Relaxed structures: P-3m1 HfSe2(0001) on I-42d ZnCN2(110)

8 cells of HfSe2(0001) on 3 of ZnCN2(110), with [1-100] along [1-1-1]; the film is strained by +3.4% and −0.5% in the plane and −1.0% along its normal. The learned potential PET-MAD placed the film on the substrate, for up to three pairs of terminations. DFT then relaxed up to 6 Å on each side of the interface, with the rest of the substrate held and the rest of the film rigid, and the same atoms of each slab alone.

The interface (36 C, 32 Hf, 72 N, 64 Se and 36 Zn atoms), relaxed in r2SCAN+rVV10:
240
Lattice="-2.7246 6.1467 0 -13.6229 -6.1467 0 0 0 53.76" pbc="T T F"
N -12.647 1.429 6.532
N -7.197 1.429 6.532
N -1.748 1.429 6.532
C -14.275 -4.321 6.76
C -11.551 1.826 6.76
C -6.102 1.826 6.76
N -13.116 -3.891 6.968
N -10.391 2.255 6.968
N -4.942 2.255 6.968
Zn -13.021 -2.035 7.348
Zn -7.572 -2.035 7.348
N -14.557 -0.874 7.283
N -9.108 -0.874 7.283
N -3.659 -0.874 7.283
Zn -4.847 4.112 7.348
Zn -11.581 -4.994 7.407
Zn -8.857 1.152 7.407
Zn -3.408 1.152 7.407
C -15.678 -1.209 7.637
C -10.229 -1.209 7.637
C -4.779 -1.209 7.637
N -11.334 -1.469 8.073
N -5.885 -1.469 8.073
N -3.16 4.678 8.073
N -11.38 -4.729 9.462
N -8.655 1.418 9.462
N -3.206 1.418 9.462
C -12.987 1.137 9.857
C -7.538 1.137 9.857
C -2.088 1.137 9.857
Zn -11.578 -1.175 10.057
Zn -6.129 -1.175 10.057
Zn -3.405 4.971 10.057
N -11.866 0.795 10.211
N -6.417 0.795 10.211
N -0.967 0.795 10.211
N -13.195 -2.3 10.306
N -7.746 -2.3 10.306
N -5.021 3.847 10.306
Zn -12.958 -4.306 10.55
Zn -10.234 1.841 10.55
Zn -4.785 1.841 10.55
C -14.302 -1.924 10.666
C -8.853 -1.924 10.666
C -6.128 4.223 10.666
N -15.405 -1.599 11.069
N -9.956 -1.599 11.069
N -4.506 -1.599 11.069
N -12.694 -4.532 12.537
N -9.97 1.614 12.537
N -4.52 1.614 12.537
C -11.579 -4.198 12.922
C -8.855 1.948 12.922
C -3.406 1.948 12.922
Zn -10.217 -1.816 13.055
Zn -4.768 -1.816 13.055
Zn -2.043 4.331 13.055
N -10.465 -3.813 13.256
N -7.74 2.333 13.256
N -2.291 2.333 13.256
N -11.827 -0.74 13.412
N -6.378 -0.74 13.412
N -3.654 5.407 13.412
Zn -11.579 1.258 13.613
Zn -6.13 1.257 13.613
Zn -0.681 1.258 13.613
C -12.942 -1.125 13.746
C -7.493 -1.125 13.746
C -4.768 5.022 13.746
N -14.056 -1.459 14.131
N -8.607 -1.459 14.131
N -5.883 4.688 14.131
N -14.056 -4.688 15.611
N -11.332 1.459 15.611
N -5.883 1.459 15.611
C -12.942 -5.022 15.996
C -10.217 1.125 15.996
C -4.768 1.125 15.996
Zn -14.304 -1.258 16.128
Zn -8.855 -1.258 16.128
Zn -3.406 -1.257 16.128
N -14.552 0.74 16.33
N -9.103 0.74 16.33
N -3.654 0.74 16.33
N -10.465 -2.333 16.485
N -7.74 3.813 16.485
N -2.291 3.813 16.485
Zn -10.217 -4.331 16.687
Zn -7.493 1.816 16.687
Zn -2.043 1.816 16.687
C -11.579 -1.948 16.819
C -6.13 -1.948 16.819
C -3.406 4.198 16.819
N -12.694 -1.615 17.204
N -7.245 -1.614 17.204
N -4.52 4.532 17.204
N -12.659 1.601 18.672
N -7.215 1.605 18.669
N -1.785 1.616 18.691
C -14.296 -4.221 19.091
C -11.558 1.929 19.088
C -6.111 1.936 19.077
Zn -12.964 -1.849 19.191
Zn -7.509 -1.83 19.194
Zn -4.798 4.324 19.195
N -5.007 2.323 19.439
N -13.183 -3.852 19.455
N -14.575 -0.776 19.512
N -9.124 -0.762 19.515
N -3.672 -0.739 19.537
N -10.456 2.311 19.468
Zn -11.555 -4.954 19.697
Zn -8.821 1.208 19.715
C -15.703 -1.118 19.848
C -10.25 -1.117 19.842
Zn -3.391 1.237 19.771
C -4.802 -1.092 19.857
N -11.369 -1.414 20.23
N -5.923 -1.383 20.241
N -3.201 4.749 20.239
N -11.261 -4.708 21.695
N -8.534 1.462 21.706
N -3.102 1.47 21.773
C -12.877 1.157 22.116
C -7.435 1.179 22.156
C -1.988 1.17 22.168
Zn -11.515 -1.223 22.266
Zn -6.055 -1.191 22.281
Zn -3.35 4.916 22.276
Zn -12.936 -4.225 22.499
N -11.762 0.798 22.473
N -6.337 0.816 22.549
N -0.87 0.795 22.506
Zn -10.215 1.941 22.499
Zn -4.734 1.875 22.749
N -13.02 -2.338 22.758
N -7.536 -2.32 22.796
N -4.846 3.791 22.778
C -14.179 -1.872 22.884
C -8.706 -1.875 22.898
C -5.978 4.317 22.872
N -4.31 -1.301 23.021
N -9.81 -1.467 23.057
N -15.27 -1.441 23.075
Se -8.064 -0.148 25.733
Se -14.52 0.642 25.73
Se -4.633 1.387 25.677
Se -11.115 2.149 25.75
Se -7.727 3.662 25.745
Se -4.3 5.241 25.728
Se -14.85 -3.236 25.755
Se -11.467 -1.684 25.781
Hf -15.765 -1.19 27.25
Hf -5.891 -0.439 27.233
Hf -5.554 3.435 27.243
Hf -12.693 -3.485 27.302
Hf -9.292 -1.956 27.279
Hf -12.357 0.344 27.287
Hf -2.458 1.116 27.266
Hf -8.943 1.874 27.295
Se -13.935 -5.314 28.812
Se -10.524 -3.763 28.824
Se -7.12 -2.218 28.804
Se -13.619 -1.446 28.817
Se -3.726 -0.686 28.777
Se -10.188 0.078 28.824
Se -6.748 1.601 28.785
Se -3.391 3.146 28.779
Se -14.823 -3.279 31.897
Se -11.417 -1.742 31.897
Se -8.012 -0.205 31.897
Se -14.482 0.563 31.897
Se -4.606 1.331 31.897
Se -11.077 2.1 31.897
Se -7.671 3.636 31.897
Se -4.265 5.173 31.897
Hf -12.661 -3.549 33.427
Hf -9.255 -2.013 33.427
Hf -15.726 -1.244 33.427
Hf -5.849 -0.476 33.427
Hf -12.32 0.292 33.427
Hf -2.444 1.061 33.427
Hf -8.915 1.829 33.427
Hf -5.509 3.366 33.427
Se -13.899 -5.354 34.957
Se -10.494 -3.817 34.957
Se -7.088 -2.281 34.957
Se -13.559 -1.512 34.957
Se -3.682 -0.744 34.957
Se -10.153 0.024 34.957
Se -6.747 1.561 34.957
Se -3.341 3.098 34.957
Se -14.823 -3.279 38.022
Se -11.417 -1.742 38.022
Se -8.012 -0.205 38.022
Se -14.482 0.563 38.022
Se -4.606 1.331 38.022
Se -11.077 2.1 38.022
Se -7.671 3.636 38.022
Se -4.265 5.173 38.022
Hf -12.661 -3.549 39.552
Hf -9.255 -2.013 39.552
Hf -15.726 -1.244 39.552
Hf -5.849 -0.476 39.552
Hf -12.32 0.292 39.552
Hf -2.444 1.061 39.552
Hf -8.915 1.829 39.552
Hf -5.509 3.366 39.552
Se -13.899 -5.354 41.082
Se -10.494 -3.817 41.082
Se -7.088 -2.281 41.082
Se -13.559 -1.512 41.082
Se -3.682 -0.744 41.082
Se -10.153 0.024 41.082
Se -6.747 1.561 41.082
Se -3.341 3.098 41.082
Se -14.792 -3.312 44.172
Se -11.386 -1.776 44.172
Se -7.981 -0.239 44.172
Se -14.452 0.529 44.172
Se -4.575 1.298 44.172
Se -11.046 2.066 44.172
Se -7.64 3.603 44.172
Se -4.234 5.139 44.172
Hf -12.626 -3.579 45.7
Hf -9.22 -2.043 45.7
Hf -15.691 -1.274 45.7
Hf -5.814 -0.506 45.7
Hf -12.285 0.262 45.7
Hf -2.408 1.031 45.7
Hf -8.879 1.799 45.7
Hf -5.474 3.336 45.7
Se -13.863 -5.397 47.228
Se -10.457 -3.86 47.228
Se -7.051 -2.323 47.228
Se -13.522 -1.555 47.228
Se -3.646 -0.787 47.228
Se -10.117 -0.018 47.228
Se -6.711 1.518 47.228
Se -3.305 3.055 47.228

The strained slab of P-3m1 HfSe2(0001) alone (32 Hf and 64 Se atoms), relaxed in r2SCAN+rVV10:
96
Lattice="-2.7246 6.1467 0 -13.6229 -6.1467 0 0 0 34.56" pbc="T T F"
Se -14.867 -3.229 6.527
Se -11.461 -1.692 6.527
Se -8.055 -0.155 6.527
Se -14.527 0.613 6.526
Se -4.65 1.381 6.527
Se -11.121 2.149 6.527
Se -7.715 3.686 6.527
Se -4.31 5.222 6.527
Hf -12.7 -3.501 8.062
Hf -9.293 -1.965 8.062
Hf -15.764 -1.196 8.061
Hf -5.888 -0.428 8.062
Hf -12.359 0.341 8.06
Hf -2.482 1.109 8.061
Hf -8.953 1.878 8.061
Hf -5.547 3.414 8.061
Se -13.939 -5.305 9.596
Se -10.533 -3.769 9.596
Se -7.128 -2.232 9.596
Se -13.599 -1.464 9.596
Se -3.722 -0.695 9.596
Se -10.194 0.073 9.595
Se -6.788 1.61 9.596
Se -3.382 3.146 9.596
Se -14.826 -3.272 12.694
Se -11.42 -1.735 12.694
Se -8.014 -0.198 12.694
Se -14.485 0.57 12.694
Se -4.608 1.338 12.694
Se -11.079 2.107 12.694
Se -7.674 3.643 12.694
Se -4.268 5.18 12.694
Hf -12.664 -3.542 14.225
Hf -9.258 -2.006 14.225
Hf -15.729 -1.237 14.225
Hf -5.852 -0.469 14.225
Hf -12.323 0.299 14.225
Hf -2.446 1.068 14.225
Hf -8.917 1.836 14.225
Hf -5.511 3.373 14.225
Se -13.902 -5.347 15.754
Se -10.496 -3.81 15.754
Se -7.09 -2.274 15.754
Se -13.561 -1.505 15.754
Se -3.685 -0.737 15.754
Se -10.156 0.031 15.754
Se -6.75 1.568 15.754
Se -3.344 3.105 15.754
Se -14.826 -3.272 18.82
Se -11.42 -1.735 18.82
Se -8.014 -0.198 18.82
Se -14.485 0.57 18.82
Se -4.608 1.338 18.82
Se -11.079 2.107 18.82
Se -7.674 3.643 18.82
Se -4.268 5.18 18.82
Hf -12.664 -3.542 20.35
Hf -9.258 -2.006 20.35
Hf -15.729 -1.237 20.35
Hf -5.852 -0.469 20.35
Hf -12.323 0.299 20.35
Hf -2.446 1.068 20.35
Hf -8.917 1.836 20.35
Hf -5.511 3.373 20.35
Se -13.902 -5.347 21.88
Se -10.496 -3.81 21.88
Se -7.09 -2.274 21.88
Se -13.561 -1.505 21.88
Se -3.685 -0.737 21.88
Se -10.156 0.031 21.88
Se -6.75 1.568 21.88
Se -3.344 3.105 21.88
Se -14.795 -3.305 24.969
Se -11.389 -1.769 24.969
Se -7.983 -0.232 24.969
Se -14.454 0.536 24.969
Se -4.577 1.305 24.969
Se -11.048 2.073 24.969
Se -7.643 3.61 24.969
Se -4.237 5.146 24.969
Hf -12.628 -3.572 26.497
Hf -9.223 -2.036 26.497
Hf -15.693 -1.267 26.497
Hf -5.817 -0.499 26.497
Hf -12.288 0.269 26.497
Hf -2.411 1.038 26.497
Hf -8.882 1.806 26.497
Hf -5.476 3.343 26.497
Se -13.866 -5.39 28.026
Se -10.46 -3.853 28.026
Se -7.054 -2.316 28.026
Se -13.525 -1.548 28.026
Se -3.648 -0.78 28.026
Se -10.119 -0.011 28.026
Se -6.713 1.525 28.026
Se -3.308 3.062 28.026
